Relaxed structures from a DFT study of Na in place of Ba at the 180° domain wall on (100) in tetragonal BaTiO3

They can include metastable forms and reference structures, such as a clean host or a free molecule. Learned potentials proposed many of the starting structures, and made any amorphous part.

The defect with the wall at one place (Ba35NaO108Ti36, charge -1), relaxed in r2SCAN+rVV10:
180
Lattice="8.3186 0 0 0 7.8106 0 -0.0004 0 35.1627" pbc="T T T"
O 2.06 1.97 0.004
O 6.22 1.971 0.004
O 2.06 5.876 0.004
O 6.22 5.876 0.005
Ti 1.929 1.972 1.947
Ti 6.088 1.971 1.946
Ti 1.929 5.877 1.947
Ti 6.088 5.877 1.946
O 2.109 0.018 1.955
O 6.269 0.018 1.955
O 0.096 1.971 1.957
O 4.255 1.971 1.958
O 2.109 3.923 1.955
O 6.269 3.924 1.955
O 0.096 5.876 1.958
O 4.255 5.876 1.958
Ba 4.083 0.018 3.907
Ba 8.242 0.018 3.907
O 2.108 1.971 3.912
O 6.267 1.971 3.912
Ba 4.083 3.924 3.907
Ba 8.242 3.924 3.907
O 2.108 5.876 3.912
O 6.267 5.876 3.912
O 2.106 0.018 5.864
O 6.265 0.018 5.864
O 0.098 1.971 5.864
Ti 1.925 1.971 5.864
O 4.257 1.971 5.864
Ti 6.084 1.971 5.864
O 2.106 3.924 5.864
O 6.265 3.924 5.864
O 0.098 5.876 5.864
Ti 1.925 5.876 5.864
O 4.257 5.876 5.864
Ti 6.084 5.876 5.864
Ba 4.083 0.018 7.821
Ba 8.242 0.018 7.821
O 2.108 1.971 7.816
O 6.267 1.971 7.816
Ba 4.083 3.924 7.821
Ba 8.242 3.924 7.821
O 2.108 5.876 7.816
O 6.267 5.876 7.817
O 2.109 0.018 9.773
O 6.268 0.018 9.773
O 0.096 1.971 9.771
Ti 1.928 1.971 9.782
O 4.255 1.971 9.771
Ti 6.088 1.972 9.782
O 2.109 3.924 9.773
O 6.268 3.923 9.773
O 0.096 5.876 9.771
Ti 1.928 5.877 9.782
O 4.255 5.876 9.771
Ti 6.088 5.877 9.782
Ba 4.137 0.019 11.737
Ba 8.296 0.019 11.737
O 2.06 1.971 11.724
O 6.219 1.97 11.724
Ba 4.137 3.924 11.737
Ba 8.296 3.924 11.737
O 2.06 5.876 11.724
O 6.219 5.876 11.724
O 2.009 0.018 13.677
O 6.168 0.018 13.678
Ti 2.191 1.971 13.706
O 4.024 1.971 13.69
Ti 6.349 1.972 13.707
O 8.182 1.971 13.691
O 2.009 3.924 13.677
O 6.168 3.923 13.678
Ti 2.191 5.877 13.706
O 4.024 5.876 13.69
Ti 6.35 5.878 13.707
O 8.182 5.877 13.691
O 2.018 1.971 15.632
O 6.174 1.971 15.634
O 2.018 5.876 15.632
O 6.174 5.876 15.634
Ba 0.04 0.019 15.655
Ba 4.2 0.019 15.655
Ba 0.039 3.924 15.653
Ba 4.2 3.924 15.656
O 2.023 0.018 17.584
O 6.179 0.019 17.588
Ti 2.203 1.974 17.622
O 4.03 1.973 17.604
Ti 6.362 1.971 17.627
O 8.187 1.973 17.594
O 2.022 3.923 17.585
O 6.179 3.924 17.591
Ti 2.203 5.877 17.622
O 4.03 5.875 17.604
Ti 6.362 5.877 17.627
O 8.187 5.875 17.594
O 2.008 1.969 19.534
O 6.197 1.97 19.546
O 2.008 5.875 19.534
O 6.197 5.878 19.546
Ba 0.051 0.019 19.576
Ba 4.206 0.02 19.571
Ba 0.043 3.924 19.566
Ba 4.215 3.925 19.59
O 2.032 0.016 21.492
O 6.16 0.019 21.479
Ti 6.414 1.943 21.544
O 8.216 1.94 21.524
Ti 2.179 1.958 21.528
O 4.006 1.974 21.5
O 2.004 3.921 21.497
O 6.225 3.924 21.5
Ti 2.179 5.897 21.528
O 4.006 5.874 21.5
Ti 6.414 5.907 21.544
O 8.216 5.908 21.525
Na 0.339 0.022 23.445
Ba 4.212 0.02 23.446
O 2.019 1.958 23.445
O 6.153 1.984 23.446
Ba 0.057 3.925 23.446
Ba 4.21 3.926 23.446
O 2.021 5.883 23.445
O 6.153 5.864 23.446
Ti 6.414 1.943 25.347
Ti 6.414 5.907 25.348
O 2.031 0.016 25.399
O 6.16 0.018 25.413
O 8.216 1.94 25.366
Ti 2.179 1.959 25.364
O 4.006 1.974 25.391
O 2.004 3.921 25.394
O 6.225 3.924 25.391
Ti 2.179 5.898 25.363
O 4.006 5.874 25.392
O 8.216 5.908 25.367
Ba 0.051 0.019 27.315
Ba 4.206 0.02 27.32
O 6.198 1.969 27.345
Ba 0.043 3.924 27.326
Ba 4.215 3.925 27.302
O 6.197 5.878 27.345
O 2.007 1.969 27.357
O 2.007 5.875 27.357
O 2.023 0.017 29.306
O 6.18 0.018 29.303
Ti 2.203 1.974 29.27
O 4.03 1.973 29.287
Ti 6.362 1.972 29.264
O 8.187 1.972 29.297
O 2.022 3.923 29.306
O 6.179 3.923 29.3
Ti 2.203 5.877 29.269
O 4.03 5.875 29.287
Ti 6.362 5.878 29.264
O 8.187 5.875 29.297
Ba 0.04 0.019 31.236
Ba 4.2 0.019 31.236
Ba 0.039 3.924 31.238
Ba 4.2 3.924 31.235
O 2.018 1.971 31.259
O 6.174 1.971 31.258
O 2.018 5.875 31.259
O 6.174 5.875 31.258
O 2.009 0.018 33.214
O 6.168 0.018 33.213
Ti 2.191 1.972 33.186
O 4.024 1.971 33.201
Ti 6.349 1.972 33.184
O 8.182 1.971 33.2
O 2.009 3.923 33.214
O 6.168 3.923 33.214
Ti 2.191 5.877 33.186
O 4.024 5.876 33.201
Ti 6.349 5.877 33.184
O 8.182 5.877 33.2
Ba 4.137 0.019 35.154
Ba 8.296 0.019 35.154
Ba 4.137 3.924 35.154
Ba 8.296 3.924 35.154

The defect with the wall at one place (Ba35NaO108Ti36, charge -1), relaxed in r2SCAN+rVV10:
180
Lattice="8.3186 0 0 0 7.8106 0 -0.0004 0 35.1627" pbc="T T T"
Ba 4.154 0.018 0.014
Ba 8.314 0.018 0.014
O 2.071 1.97 0.001
O 6.231 1.97 0.001
Ba 4.154 3.924 0.014
Ba 8.314 3.924 0.014
O 2.071 5.875 0.001
O 6.23 5.875 0.001
O 2.123 0.018 1.955
O 6.281 0.018 1.954
O 0.108 1.97 1.968
Ti 1.941 1.971 1.984
O 4.267 1.97 1.967
Ti 6.099 1.971 1.983
O 2.123 3.923 1.954
O 6.282 3.923 1.954
O 0.108 5.876 1.968
Ti 1.941 5.877 1.984
O 4.267 5.876 1.967
Ti 6.099 5.876 1.982
Ba 4.091 0.018 3.932
Ba 8.251 0.018 3.932
O 2.116 1.971 3.91
O 6.273 1.971 3.909
Ba 4.09 3.923 3.933
Ba 8.251 3.923 3.93
O 2.116 5.875 3.91
O 6.273 5.875 3.909
O 2.111 0.018 5.865
O 6.268 0.018 5.862
O 0.103 1.972 5.871
Ti 1.929 1.97 5.904
O 4.26 1.972 5.881
Ti 6.087 1.971 5.899
O 2.111 3.923 5.868
O 6.269 3.923 5.862
O 0.103 5.874 5.871
Ti 1.929 5.876 5.904
O 4.261 5.874 5.881
Ti 6.088 5.874 5.899
Ba 4.085 0.018 7.849
O 2.093 1.969 7.823
O 6.283 1.969 7.811
Ba 8.248 3.923 7.842
O 2.093 5.878 7.823
O 6.283 5.875 7.811
Ba 8.24 0.018 7.854
Ba 4.075 3.924 7.867
O 2.13 0.019 9.756
O 6.258 0.017 9.769
O 0.074 1.938 9.802
Ti 1.877 1.939 9.821
O 4.284 1.973 9.777
Ti 6.112 1.957 9.805
O 2.065 3.925 9.777
O 6.287 3.921 9.774
O 0.074 5.907 9.802
Ti 1.876 5.904 9.821
O 4.285 5.873 9.777
Ti 6.112 5.895 9.805
Ba 4.079 0.019 11.723
Na 7.952 0.019 11.723
O 2.138 1.984 11.722
O 6.27 1.96 11.723
Ba 4.08 3.924 11.723
Ba 8.234 3.923 11.723
O 2.137 5.864 11.723
O 6.27 5.884 11.723
O 0.075 1.939 13.644
Ti 1.877 1.942 13.624
Ti 6.112 1.955 13.641
O 0.074 5.907 13.643
Ti 1.876 5.906 13.625
Ti 6.112 5.894 13.64
O 2.13 0.018 13.69
O 6.258 0.017 13.676
O 4.284 1.974 13.668
O 2.065 3.924 13.668
O 6.287 3.922 13.671
O 4.285 5.873 13.669
Ba 4.085 0.019 15.597
Ba 8.239 0.018 15.592
O 2.093 1.97 15.622
O 6.283 1.969 15.634
Ba 4.075 3.924 15.579
Ba 8.248 3.923 15.603
O 2.093 5.878 15.622
O 6.283 5.875 15.634
Ti 1.929 1.969 17.541
Ti 6.087 1.974 17.546
Ti 1.928 5.875 17.541
Ti 6.087 5.877 17.546
O 2.111 0.019 17.58
O 6.267 0.016 17.584
O 0.103 1.972 17.574
O 4.26 1.972 17.564
O 2.111 3.924 17.577
O 6.269 3.922 17.583
O 0.103 5.874 17.574
O 4.26 5.874 17.564
Ba 4.09 0.018 19.513
Ba 8.25 0.018 19.513
O 2.116 1.971 19.535
O 6.272 1.97 19.536
Ba 4.09 3.924 19.512
Ba 8.251 3.923 19.515
O 2.116 5.876 19.535
O 6.272 5.875 19.536
O 2.122 0.018 21.49
O 6.281 0.017 21.491
O 0.108 1.97 21.477
Ti 1.94 1.971 21.461
O 4.266 1.971 21.478
Ti 6.098 1.971 21.463
O 2.122 3.923 21.491
O 6.281 3.922 21.491
O 0.108 5.876 21.477
Ti 1.94 5.877 21.461
O 4.266 5.876 21.478
Ti 6.099 5.877 21.463
Ba 4.153 0.018 23.431
Ba 8.313 0.018 23.431
O 2.071 1.97 23.444
O 6.23 1.97 23.444
Ba 4.153 3.924 23.431
Ba 8.313 3.924 23.431
O 2.071 5.875 23.444
O 6.23 5.875 23.444
O 2.022 0.017 25.395
O 6.181 0.017 25.395
Ti 2.202 1.972 25.386
O 4.035 1.97 25.397
Ti 6.362 1.972 25.387
O 8.194 1.97 25.397
O 2.022 3.922 25.395
O 6.181 3.922 25.395
Ti 2.202 5.877 25.386
O 4.035 5.876 25.397
Ti 6.362 5.877 25.386
O 8.194 5.876 25.397
Ba 0.048 0.019 27.347
Ba 4.207 0.019 27.347
Ba 0.048 3.924 27.347
Ba 4.207 3.924 27.347
O 2.023 1.97 27.352
O 6.183 1.97 27.352
O 2.023 5.875 27.352
O 6.183 5.875 27.352
O 2.026 0.017 29.304
O 6.185 0.017 29.304
Ti 2.206 1.972 29.304
O 4.033 1.97 29.304
Ti 6.365 1.972 29.304
O 8.192 1.97 29.304
O 2.026 3.922 29.304
O 6.185 3.922 29.304
Ti 2.206 5.878 29.304
O 4.033 5.876 29.304
Ti 6.365 5.878 29.304
O 8.192 5.876 29.304
Ba 0.048 0.019 31.261
Ba 4.207 0.018 31.261
O 2.023 1.97 31.256
O 6.183 1.97 31.256
Ba 0.048 3.924 31.261
Ba 4.207 3.924 31.261
O 2.023 5.875 31.256
O 6.183 5.875 31.256
O 2.022 0.017 33.213
O 6.181 0.017 33.213
Ti 2.203 1.972 33.222
O 4.035 1.97 33.211
Ti 6.362 1.972 33.221
O 8.194 1.97 33.211
O 2.022 3.922 33.213
O 6.181 3.923 33.213
Ti 2.202 5.877 33.222
O 4.035 5.876 33.211
Ti 6.362 5.877 33.221
O 8.194 5.876 33.211

The defect with the wall at one place (Ba35NaO108Ti36, charge -1), relaxed in r2SCAN+rVV10:
180
Lattice="8.3186 0 0 0 7.8106 0 -0.0004 0 35.1627" pbc="T T T"
Ba 4.146 0.019 0.005
Ba 8.305 0.019 0.005
O 2.066 1.971 0
O 6.225 1.971 0
Ba 4.146 3.925 0.005
Ba 8.305 3.925 0.005
O 2.066 5.877 0
O 6.225 5.877 0
O 2.118 0.019 1.952
O 6.277 0.019 1.952
O 0.103 1.972 1.963
Ti 1.936 1.972 1.97
O 4.262 1.972 1.963
Ti 6.095 1.972 1.97
O 2.118 3.924 1.952
O 6.277 3.924 1.952
O 0.103 5.877 1.963
Ti 1.936 5.878 1.97
O 4.262 5.877 1.963
Ti 6.095 5.877 1.97
Ba 4.09 0.019 3.922
Ba 8.248 0.019 3.922
O 2.114 1.971 3.908
O 6.272 1.971 3.908
Ba 4.09 3.925 3.922
Ba 8.248 3.924 3.921
O 2.114 5.877 3.908
O 6.273 5.877 3.908
O 2.111 0.019 5.862
O 6.27 0.019 5.862
O 0.103 1.971 5.87
Ti 1.931 1.972 5.887
O 4.262 1.972 5.87
Ti 6.088 1.972 5.889
O 2.111 3.925 5.861
O 6.27 3.924 5.862
O 0.103 5.877 5.87
Ti 1.931 5.877 5.887
O 4.262 5.877 5.87
Ti 6.088 5.877 5.889
Ba 4.088 0.019 7.839
Ba 8.245 0.019 7.837
O 2.113 1.974 7.813
O 6.269 1.971 7.814
Ba 4.089 3.924 7.84
Ba 8.245 3.924 7.835
O 2.113 5.877 7.813
O 6.269 5.877 7.814
O 2.11 0.021 9.769
O 6.271 0.018 9.774
O 0.097 1.974 9.772
Ti 1.929 1.971 9.802
O 4.26 1.972 9.784
Ti 6.092 1.972 9.811
O 2.113 3.926 9.773
O 6.271 3.923 9.774
O 0.097 5.875 9.772
Ti 1.929 5.874 9.803
O 4.26 5.876 9.784
Ti 6.092 5.878 9.811
O 2.049 1.971 11.72
O 6.237 1.971 11.728
O 2.049 5.881 11.72
O 6.237 5.876 11.728
Ba 4.136 0.019 11.756
Ba 8.304 0.018 11.761
Ba 4.143 3.924 11.774
Ba 8.293 3.924 11.75
O 2.015 0.021 13.678
O 6.141 0.019 13.658
Ti 6.399 1.941 13.732
O 8.206 1.94 13.714
Ti 2.164 1.952 13.717
O 3.997 1.975 13.691
O 1.987 3.926 13.68
O 6.208 3.924 13.684
Ti 2.164 5.891 13.717
O 3.997 5.874 13.691
Ti 6.399 5.905 13.732
O 8.205 5.909 13.713
Na 0.331 0.016 15.635
Ba 4.203 0.018 15.633
O 2.013 1.966 15.634
O 6.147 1.983 15.633
Ba 0.048 3.924 15.633
Ba 4.202 3.923 15.633
O 2.013 5.888 15.634
O 6.147 5.865 15.633
Ti 6.408 1.942 17.537
Ti 6.408 5.907 17.537
O 2.026 0.021 17.586
O 6.155 0.019 17.601
O 8.21 1.941 17.555
Ti 2.173 1.952 17.552
O 4 1.975 17.58
O 1.998 3.927 17.583
O 6.219 3.924 17.578
Ti 2.173 5.889 17.553
O 4 5.874 17.579
O 8.21 5.909 17.554
Ba 0.047 0.019 19.503
Ba 4.202 0.018 19.508
O 2.004 1.973 19.545
O 6.194 1.97 19.533
Ba 0.039 3.924 19.514
Ba 4.212 3.924 19.49
O 2.004 5.879 19.545
O 6.194 5.878 19.533
O 2.022 0.02 21.494
O 6.178 0.019 21.49
Ti 2.201 1.972 21.458
O 4.028 1.973 21.475
Ti 6.36 1.972 21.453
O 8.185 1.973 21.485
O 2.02 3.925 21.493
O 6.178 3.924 21.487
Ti 2.201 5.875 21.459
O 4.028 5.875 21.475
Ti 6.36 5.878 21.453
O 8.185 5.876 21.485
Ba 0.041 0.02 23.424
Ba 4.201 0.019 23.424
O 2.017 1.972 23.446
O 6.173 1.972 23.445
Ba 0.04 3.925 23.426
Ba 4.201 3.925 23.422
O 2.017 5.877 23.447
O 6.173 5.876 23.445
O 2.018 0.019 25.397
O 6.176 0.019 25.397
Ti 2.199 1.973 25.375
O 4.026 1.972 25.39
Ti 6.356 1.973 25.373
O 8.184 1.972 25.39
O 2.018 3.924 25.398
O 6.177 3.924 25.397
Ti 2.199 5.878 25.374
O 4.025 5.877 25.39
Ti 6.357 5.878 25.373
O 8.184 5.877 25.39
Ba 0.04 0.02 27.338
Ba 4.199 0.02 27.339
Ba 0.04 3.925 27.338
Ba 4.199 3.925 27.339
O 2.014 1.971 27.351
O 6.173 1.971 27.351
O 2.014 5.877 27.351
O 6.173 5.877 27.351
O 2.017 0.019 29.303
O 6.177 0.019 29.303
Ti 2.198 1.973 29.292
O 4.024 1.972 29.299
Ti 6.357 1.973 29.291
O 8.184 1.972 29.299
O 2.017 3.924 29.303
O 6.177 3.924 29.303
Ti 2.198 5.878 29.291
O 4.024 5.877 29.299
Ti 6.357 5.878 29.291
O 8.184 5.877 29.299
Ba 0.04 0.02 31.252
Ba 4.199 0.02 31.252
O 2.016 1.971 31.255
O 6.175 1.971 31.255
Ba 0.04 3.925 31.252
Ba 4.199 3.925 31.252
O 2.016 5.877 31.256
O 6.175 5.877 31.255
O 2.014 0.019 33.211
O 6.173 0.019 33.211
Ti 2.195 1.973 33.209
O 4.027 1.972 33.206
Ti 6.354 1.973 33.209
O 8.187 1.972 33.206
O 2.014 3.924 33.211
O 6.173 3.924 33.212
Ti 2.195 5.878 33.209
O 4.027 5.877 33.206
Ti 6.354 5.878 33.209
O 8.187 5.877 33.206

The defect with the wall at one place (Ba35NaO108Ti36, charge -1), relaxed in r2SCAN+rVV10:
180
Lattice="8.3186 0 0 0 7.8106 0 -0.0004 0 35.1627" pbc="T T T"
Ba 4.148 0.019 0.005
Ba 8.307 0.019 0.005
O 2.067 1.972 0
O 6.226 1.971 0.001
Ba 4.148 3.925 0.005
Ba 8.307 3.925 0.005
O 2.067 5.877 -0.001
O 6.226 5.877 0.001
O 2.119 0.019 1.952
O 6.278 0.019 1.953
O 0.104 1.972 1.962
Ti 1.937 1.972 1.97
O 4.264 1.972 1.962
Ti 6.097 1.972 1.968
O 2.119 3.924 1.952
O 6.278 3.924 1.953
O 0.104 5.877 1.962
Ti 1.937 5.877 1.97
O 4.264 5.877 1.962
Ti 6.097 5.877 1.968
Ba 4.09 0.019 3.92
Ba 8.25 0.019 3.921
O 2.115 1.972 3.907
O 6.274 1.972 3.909
Ba 4.09 3.924 3.92
Ba 8.25 3.924 3.921
O 2.115 5.877 3.907
O 6.274 5.877 3.909
O 2.112 0.019 5.861
O 6.271 0.019 5.862
O 0.105 1.971 5.87
Ti 1.932 1.972 5.889
O 4.264 1.972 5.869
Ti 6.09 1.972 5.885
O 2.112 3.925 5.86
O 6.271 3.924 5.862
O 0.105 5.877 5.87
Ti 1.932 5.877 5.889
O 4.264 5.877 5.869
Ti 6.09 5.877 5.885
Ba 4.087 0.019 7.836
Ba 8.248 0.019 7.836
O 2.115 1.973 7.812
O 6.271 1.972 7.814
Ba 4.087 3.924 7.837
Ba 8.248 3.924 7.835
O 2.115 5.876 7.812
O 6.271 5.877 7.814
O 2.11 0.019 9.766
O 6.266 0.019 9.767
O 0.102 1.973 9.774
Ti 1.928 1.971 9.809
O 4.26 1.973 9.784
Ti 6.087 1.973 9.801
O 2.11 3.924 9.771
O 6.268 3.924 9.767
O 0.102 5.876 9.774
Ti 1.928 5.877 9.808
O 4.26 5.876 9.784
Ti 6.087 5.876 9.801
O 2.094 1.968 11.723
O 6.282 1.972 11.717
Ba 8.249 3.924 11.747
O 2.094 5.88 11.723
O 6.282 5.877 11.717
Ba 4.085 0.019 11.754
Ba 8.242 0.019 11.757
Ba 4.078 3.924 11.771
O 2.126 0.02 13.667
O 6.263 0.019 13.677
O 0.072 1.942 13.703
Ti 1.884 1.944 13.727
O 4.287 1.973 13.678
Ti 6.122 1.952 13.707
O 2.075 3.925 13.679
O 6.295 3.925 13.684
O 0.072 5.906 13.703
Ti 1.884 5.904 13.726
O 4.287 5.876 13.678
Ti 6.122 5.894 13.707
Ba 4.146 0.019 15.63
Na 8.31 0.017 15.63
O 2.078 1.977 15.622
O 6.212 1.977 15.638
Ba 4.145 3.924 15.631
Ba 8.305 3.924 15.631
O 2.078 5.873 15.622
O 6.213 5.873 15.638
Ti 6.407 1.942 17.534
Ti 6.407 5.904 17.534
O 2.027 0.02 17.582
O 6.163 0.02 17.593
O 8.218 1.942 17.558
Ti 2.169 1.953 17.555
O 4.003 1.974 17.582
O 1.995 3.925 17.577
O 6.215 3.925 17.581
Ti 2.169 5.894 17.555
O 4.003 5.876 17.582
O 8.218 5.907 17.557
Ba 0.049 0.019 19.504
Ba 4.206 0.019 19.508
O 2.009 1.972 19.543
O 6.197 1.969 19.537
Ba 0.042 3.924 19.514
Ba 4.213 3.924 19.49
O 2.009 5.878 19.543
O 6.197 5.881 19.537
O 2.025 0.02 21.492
O 6.181 0.019 21.494
Ti 2.204 1.972 21.46
O 4.031 1.973 21.476
Ti 6.363 1.971 21.453
O 8.189 1.973 21.486
O 2.023 3.925 21.492
O 6.181 3.925 21.489
Ti 2.204 5.875 21.46
O 4.031 5.876 21.476
Ti 6.363 5.877 21.453
O 8.189 5.876 21.486
Ba 0.043 0.019 23.424
Ba 4.204 0.019 23.424
O 2.02 1.972 23.446
O 6.176 1.972 23.448
Ba 0.043 3.925 23.426
Ba 4.204 3.924 23.423
O 2.02 5.877 23.446
O 6.176 5.876 23.448
O 2.02 0.019 25.397
O 6.179 0.019 25.399
Ti 2.201 1.972 25.375
O 4.027 1.972 25.391
Ti 6.359 1.972 25.372
O 8.187 1.972 25.39
O 2.02 3.924 25.397
O 6.179 3.924 25.399
Ti 2.201 5.878 25.376
O 4.027 5.877 25.391
Ti 6.359 5.878 25.372
O 8.187 5.877 25.39
Ba 0.042 0.019 27.338
Ba 4.202 0.019 27.339
Ba 0.042 3.925 27.338
Ba 4.202 3.925 27.339
O 2.016 1.971 27.351
O 6.175 1.971 27.353
O 2.016 5.877 27.351
O 6.175 5.877 27.353
O 2.019 0.019 29.303
O 6.179 0.019 29.305
Ti 2.2 1.972 29.292
O 4.026 1.972 29.299
Ti 6.359 1.972 29.29
O 8.186 1.972 29.299
O 2.019 3.924 29.303
O 6.179 3.924 29.304
Ti 2.2 5.878 29.292
O 4.026 5.877 29.3
Ti 6.359 5.878 29.29
O 8.186 5.877 29.299
Ba 0.042 0.019 31.252
Ba 4.201 0.019 31.252
O 2.017 1.971 31.255
O 6.177 1.971 31.257
Ba 0.042 3.925 31.252
Ba 4.201 3.925 31.252
O 2.017 5.877 31.255
O 6.177 5.877 31.257
O 2.015 0.019 33.211
O 6.175 0.019 33.213
Ti 2.196 1.972 33.209
O 4.029 1.972 33.206
Ti 6.356 1.972 33.207
O 8.188 1.972 33.206
O 2.015 3.924 33.211
O 6.175 3.924 33.213
Ti 2.196 5.878 33.209
O 4.029 5.877 33.206
Ti 6.356 5.878 33.207
O 8.188 5.877 33.206

The defect with the wall at one place (Ba35NaO108Ti36, charge -1), relaxed in r2SCAN+rVV10:
180
Lattice="8.3186 0 0 0 7.8106 0 -0.0004 0 35.1627" pbc="T T T"
Ba 4.148 0.019 0.006
Ba 8.308 0.02 0.006
O 2.068 1.971 0.002
O 6.227 1.971 0.002
Ba 4.148 3.925 0.006
Ba 8.308 3.925 0.006
O 2.068 5.877 0.002
O 6.227 5.877 0.002
O 2.12 0.019 1.954
O 6.279 0.019 1.954
O 0.106 1.972 1.964
Ti 1.938 1.972 1.97
O 4.265 1.972 1.964
Ti 6.098 1.972 1.97
O 2.12 3.924 1.954
O 6.279 3.924 1.954
O 0.106 5.877 1.964
Ti 1.938 5.878 1.97
O 4.265 5.877 1.964
Ti 6.098 5.878 1.97
Ba 4.092 0.019 3.921
Ba 8.251 0.019 3.922
O 2.116 1.972 3.91
O 6.276 1.971 3.909
Ba 4.092 3.924 3.922
Ba 8.252 3.924 3.922
O 2.116 5.877 3.91
O 6.275 5.877 3.91
O 2.114 0.019 5.864
O 6.272 0.019 5.863
O 0.106 1.972 5.871
Ti 1.933 1.972 5.888
O 4.265 1.972 5.87
Ti 6.091 1.972 5.887
O 2.114 3.925 5.864
O 6.272 3.924 5.863
O 0.106 5.877 5.871
Ti 1.933 5.877 5.889
O 4.265 5.877 5.871
Ti 6.091 5.877 5.887
Ba 4.089 0.019 7.838
Ba 8.249 0.019 7.837
O 2.116 1.973 7.816
O 6.273 1.971 7.814
Ba 4.088 3.925 7.839
Ba 8.25 3.924 7.835
O 2.117 5.877 7.816
O 6.273 5.876 7.814
O 2.112 0.021 9.771
O 6.268 0.018 9.767
O 0.104 1.973 9.776
Ti 1.93 1.97 9.808
O 4.261 1.973 9.786
Ti 6.089 1.975 9.803
O 2.112 3.926 9.774
O 6.27 3.923 9.768
O 0.104 5.876 9.776
Ti 1.93 5.876 9.808
O 4.262 5.875 9.786
Ti 6.089 5.877 9.803
O 2.096 1.972 11.729
O 6.285 1.97 11.716
Ba 8.251 3.924 11.747
O 2.096 5.88 11.728
O 6.286 5.876 11.716
Ba 4.088 0.02 11.753
Ba 8.243 0.018 11.758
Ba 4.078 3.925 11.771
O 2.135 0.021 13.661
O 6.263 0.018 13.675
O 0.08 1.94 13.707
Ti 1.881 1.94 13.724
O 4.289 1.975 13.682
Ti 6.116 1.956 13.709
O 2.07 3.927 13.683
O 6.291 3.923 13.678
O 0.079 5.909 13.707
Ti 1.881 5.905 13.725
O 4.289 5.874 13.681
Ti 6.116 5.894 13.709
Ba 4.086 0.019 15.628
Na 7.959 0.017 15.627
O 2.144 1.986 15.628
O 6.277 1.962 15.627
Ba 4.088 3.925 15.628
Ba 8.241 3.923 15.628
O 2.142 5.868 15.628
O 6.276 5.884 15.627
O 0.084 1.94 17.547
Ti 1.89 1.939 17.529
Ti 6.125 1.955 17.544
O 0.083 5.909 17.547
Ti 1.89 5.903 17.529
Ti 6.125 5.895 17.544
O 2.148 0.021 17.602
O 6.275 0.018 17.582
O 4.293 1.974 17.57
O 2.082 3.928 17.577
O 6.302 3.923 17.581
O 4.293 5.874 17.57
Ba 4.153 0.019 19.505
Ba 8.304 0.019 19.5
O 2.053 1.973 19.533
O 6.24 1.969 19.541
Ba 4.147 3.924 19.488
Ba 8.315 3.924 19.511
O 2.052 5.879 19.533
O 6.24 5.878 19.541
O 2.018 0.02 21.487
O 6.18 0.019 21.492
Ti 2.197 1.971 21.451
O 4.03 1.972 21.477
Ti 6.36 1.973 21.459
O 8.193 1.974 21.489
O 2.019 3.925 21.487
O 6.177 3.924 21.488
Ti 2.197 5.877 21.45
O 4.03 5.876 21.477
Ti 6.36 5.876 21.459
O 8.193 5.875 21.489
Ba 0.044 0.019 23.424
Ba 4.202 0.019 23.422
O 2.022 1.972 23.446
O 6.177 1.972 23.448
Ba 0.045 3.925 23.427
Ba 4.201 3.925 23.421
O 2.021 5.877 23.447
O 6.177 5.875 23.448
O 2.021 0.019 25.398
O 6.179 0.018 25.398
Ti 2.202 1.973 25.372
O 4.028 1.972 25.391
Ti 6.359 1.973 25.375
O 8.186 1.971 25.391
O 2.021 3.924 25.398
O 6.179 3.924 25.399
Ti 2.201 5.878 25.372
O 4.028 5.877 25.391
Ti 6.359 5.878 25.374
O 8.187 5.877 25.391
Ba 0.043 0.02 27.339
Ba 4.201 0.02 27.339
Ba 0.043 3.925 27.339
Ba 4.201 3.925 27.339
O 2.017 1.971 27.353
O 6.176 1.971 27.353
O 2.017 5.877 27.353
O 6.176 5.877 27.353
O 2.02 0.018 29.305
O 6.179 0.018 29.305
Ti 2.2 1.973 29.291
O 4.027 1.972 29.3
Ti 6.359 1.973 29.291
O 8.186 1.972 29.3
O 2.02 3.924 29.305
O 6.179 3.924 29.304
Ti 2.2 5.878 29.291
O 4.027 5.877 29.3
Ti 6.359 5.879 29.291
O 8.186 5.877 29.3
Ba 0.042 0.02 31.253
Ba 4.201 0.02 31.253
O 2.018 1.971 31.257
O 6.177 1.971 31.257
Ba 0.042 3.925 31.253
Ba 4.201 3.925 31.253
O 2.018 5.877 31.257
O 6.177 5.876 31.257
O 2.016 0.019 33.213
O 6.175 0.019 33.213
Ti 2.197 1.973 33.209
O 4.03 1.972 33.207
Ti 6.356 1.973 33.209
O 8.189 1.972 33.207
O 2.016 3.924 33.213
O 6.175 3.924 33.213
Ti 2.197 5.878 33.209
O 4.03 5.877 33.207
Ti 6.356 5.878 33.209
O 8.189 5.877 33.207
